Relaxed structures from a DFT study of the gas-phase oxygen transfer MoOCl3 + CO → MoCl3 + CO2

They can include metastable forms and fragments. Learned potentials proposed many of the starting structures.

The reactants' complex (1 C, 3 Cl, 1 Mo and 2 O atoms, doublet), relaxed in ωB97X-D3(BJ):
7
pbc="F F F"
Mo 0.281 -0.552 -0.033
Cl 0.56 0.063 2.153
Cl 0.54 -2.754 0.434
Cl -1.695 -0.892 -1.137
O 1.556 -0.22 -1.004
C -0.438 1.648 -0.179
O -0.803 2.706 -0.234
